Relaxed structures from a DFT study of C on Si's site next to Te on Si's site in Si (Fd-3m)

They can include metastable forms, forms that only their symmetry keeps from distorting, and reference structures, such as a clean host or a free molecule. Many lattices were held, and may come from another functional. Learned potentials proposed many of the starting structures, and made any amorphous part.

A supercell with the defect (1 C, 214 Si and 1 Te atoms), relaxed in r2SCAN:
216
Lattice="16.3327 0 0 0 0 16.3327 0 -16.3327 0" pbc="T T T"
Si 11.664 -15.632 0.551
Si 14.274 -13.032 0.552
Si 6.132 -15.651 0.68
Si 3.399 -12.931 0.679
Si 8.859 -12.932 0.667
Si 0.674 -10.217 0.675
Si 6.129 -10.216 0.676
Si 11.571 -10.222 0.668
Si 3.413 -7.506 0.681
Si 8.856 -7.491 0.676
Si 14.289 -7.494 0.68
Si 0.695 -4.805 0.696
Si 6.145 -4.776 0.681
Si 11.57 -4.758 0.678
Si 3.446 -2.058 0.697
Si 8.853 -2.036 0.675
Si 0.841 -15.6 0.838
Si 14.237 -2.188 0.827
Si 4.765 -14.295 2.039
Si 10.271 -14.302 1.971
Si 15.639 -14.284 2.031
Si 2.039 -11.57 2.039
Si 7.494 -11.579 2.034
Si 12.943 -11.635 1.97
Si 4.773 -8.861 2.045
Si 10.219 -8.856 2.034
Si 15.651 -8.857 2.039
Si 7.5 -6.134 2.045
Si 12.934 -6.125 2.038
Si 10.209 -3.399 2.038
Si 7.495 -0.679 2.039
Si 12.921 -0.66 2.028
Si 2.058 -6.154 2.058
Si 15.699 -3.466 2.105
Si 4.795 -3.42 2.059
Si 2.112 -0.731 2.111
Si 3.437 -15.654 3.438
Si 14.297 -15.659 3.4
Si 8.882 -15.645 3.364
Si 0.679 -12.932 3.398
Si 6.127 -12.933 3.398
Si 11.576 -12.938 3.375
Si 3.404 -10.216 3.405
Si 8.848 -10.21 3.395
Si 14.284 -10.246 3.364
Si 0.68 -7.506 3.414
Si 6.129 -7.491 3.403
Si 11.571 -7.488 3.398
Si 3.412 -4.773 3.412
Si 8.855 -4.766 3.405
Si 14.291 -4.797 3.435
Si 0.695 -2.057 3.444
Si 6.145 -2.042 3.414
Si 11.57 -2.039 3.397
Si 7.5 -14.296 4.743
Si 10.213 -11.574 4.744
Si 12.935 -8.862 4.741
Si 2.039 -14.295 4.764
Si 12.93 -14.291 4.754
Si 4.765 -11.577 4.765
Si 15.648 -11.572 4.758
Si 2.044 -8.861 4.773
Si 7.489 -8.85 4.762
Si 4.771 -6.133 4.771
Si 10.216 -6.126 4.765
Si 15.659 -6.148 4.787
Si 2.058 -3.419 4.793
Si 7.5 -3.406 4.773
Si 12.934 -3.399 4.763
Si 4.788 -0.688 4.788
Si 10.211 -0.676 4.757
Si 15.653 -0.681 4.773
Si 0.679 -15.651 6.132
Si 11.57 -15.65 6.121
Si 6.133 -15.647 6.135
Si 3.397 -12.933 6.128
Si 8.844 -12.927 6.11
Si 14.288 -12.932 6.121
Si 0.673 -10.217 6.13
Si 6.122 -10.209 6.123
Si 11.565 -10.206 6.109
Si 3.402 -7.491 6.13
Si 8.847 -7.484 6.123
Si 14.284 -7.496 6.135
Si 0.68 -4.775 6.145
Si 6.129 -4.764 6.13
Si 11.571 -4.759 6.127
Si 3.413 -2.042 6.145
Si 8.855 -2.037 6.129
Si 14.289 -2.041 6.132
Si 4.741 -14.297 7.502
Si 10.2 -14.285 7.472
Si 15.645 -14.291 7.49
Si 2.033 -11.58 7.494
Si 7.481 -11.571 7.481
Si 12.923 -11.561 7.471
Si 4.762 -8.851 7.489
Si 15.648 -8.85 7.489
Si 10.209 -8.843 7.481
Si 2.044 -6.134 7.499
Si 7.489 -6.124 7.489
Si 12.935 -6.103 7.501
Si 4.773 -3.406 7.499
Si 10.219 -3.395 7.494
Si 15.651 -3.4 7.495
Si 2.038 -0.68 7.495
Si 7.488 -0.677 7.487
Si 12.929 -0.674 7.489
Si 8.838 -15.642 8.839
Si 6.107 -12.927 8.845
Si 11.554 -12.915 8.824
Si 3.393 -10.21 8.849
Si 8.839 -10.201 8.84
Si 14.279 -10.203 8.842
Si 6.122 -7.484 8.848
Si 11.565 -7.47 8.844
Si 8.848 -4.756 8.848
Si 3.361 -15.647 8.885
Si 14.279 -15.643 8.855
Si 0.665 -12.934 8.861
Si 0.673 -7.491 8.856
Si 3.404 -4.766 8.855
Si 14.284 -4.725 8.885
Si 0.674 -2.036 8.856
Si 6.129 -2.037 8.855
Si 11.571 -2.029 8.86
Si 7.472 -14.284 10.199
Si 12.905 -14.266 10.188
Si 4.742 -11.575 10.214
Si 10.198 -11.559 10.198
Si 15.635 -11.562 10.2
Si 2.033 -8.856 10.219
Si 7.481 -8.843 10.209
Si 12.923 -8.832 10.199
Si 4.765 -6.126 10.215
Si 10.213 -6.105 10.213
Si 15.648 -6.119 10.211
Si 2.039 -3.4 10.208
Si 7.494 -3.395 10.218
Si 4.759 -0.676 10.21
Si 10.197 -0.664 10.195
Si 15.645 -0.677 10.216
Si 1.968 -14.305 10.274
Si 12.943 -3.331 10.273
Si 11.548 -15.625 11.546
Si 6.121 -15.65 11.57
Si 3.373 -12.94 11.578
Si 8.825 -12.916 11.555
Si 14.263 -12.912 11.55
Si 0.665 -10.223 11.572
Si 6.108 -10.206 11.566
Si 11.554 -10.186 11.554
Si 3.397 -7.489 11.572
Si 8.844 -7.471 11.566
Si 14.288 -7.483 11.571
Si 0.679 -4.76 11.571
Si 6.126 -4.759 11.571
Si 11.576 -4.736 11.577
Si 3.398 -2.04 11.57
Si 8.859 -2.028 11.571
Si 0.546 -15.638 11.671
Si 14.274 -1.913 11.671
Si 4.755 -14.291 12.93
Si 10.192 -14.265 12.903
Si 1.968 -11.635 12.944
Si 7.472 -11.561 12.923
Si 12.905 -11.549 12.904
Si 4.741 -8.863 12.935
Si 15.645 -8.851 12.93
Si 10.2 -8.833 12.923
Si 2.039 -6.126 12.934
Si 7.5 -6.104 12.935
Si 12.93 -6.115 12.93
Si 4.765 -3.4 12.934
Si 15.638 -3.392 12.923
Si 10.271 -3.332 12.941
Si 2.032 -0.663 12.92
Si 7.49 -0.674 12.929
Si 15.31 -14.393 13.032
Si 13.025 -0.343 13.029
C 13.857 -15.232 13.871
Si 0.84 -2.199 14.239
Si 3.4 -15.658 14.297
Si 8.855 -15.641 14.28
Si 0.546 -13.032 14.277
Si 6.121 -12.931 14.289
Si 11.548 -12.908 14.264
Si 3.362 -10.246 14.285
Si 8.838 -10.201 14.281
Si 14.279 -10.216 14.282
Si 0.679 -7.493 14.29
Si 6.133 -7.496 14.285
Si 11.57 -7.482 14.289
Si 3.437 -4.799 14.293
Si 14.297 -4.761 14.297
Si 8.882 -4.725 14.284
Si 6.132 -2.041 14.289
Si 11.664 -1.912 14.27
Si 13.025 -14.389 15.315
Si 2.032 -14.281 15.634
Si 7.49 -14.29 15.645
Si 4.759 -11.572 15.647
Si 10.197 -11.557 15.635
Si 15.645 -11.577 15.648
Si 12.929 -8.851 15.646
Si 7.488 -8.848 15.649
Si 10.211 -6.118 15.647
Si 12.92 -3.389 15.631
Si 10.215 -0.675 15.646
Te 15.645 -0.655 15.628
Si 2.038 -8.856 15.651
Si 4.788 -6.149 15.659
Si 15.653 -6.135 15.653
Si 2.112 -3.472 15.703
Si 7.495 -3.4 15.651
Si 4.774 -0.681 15.653
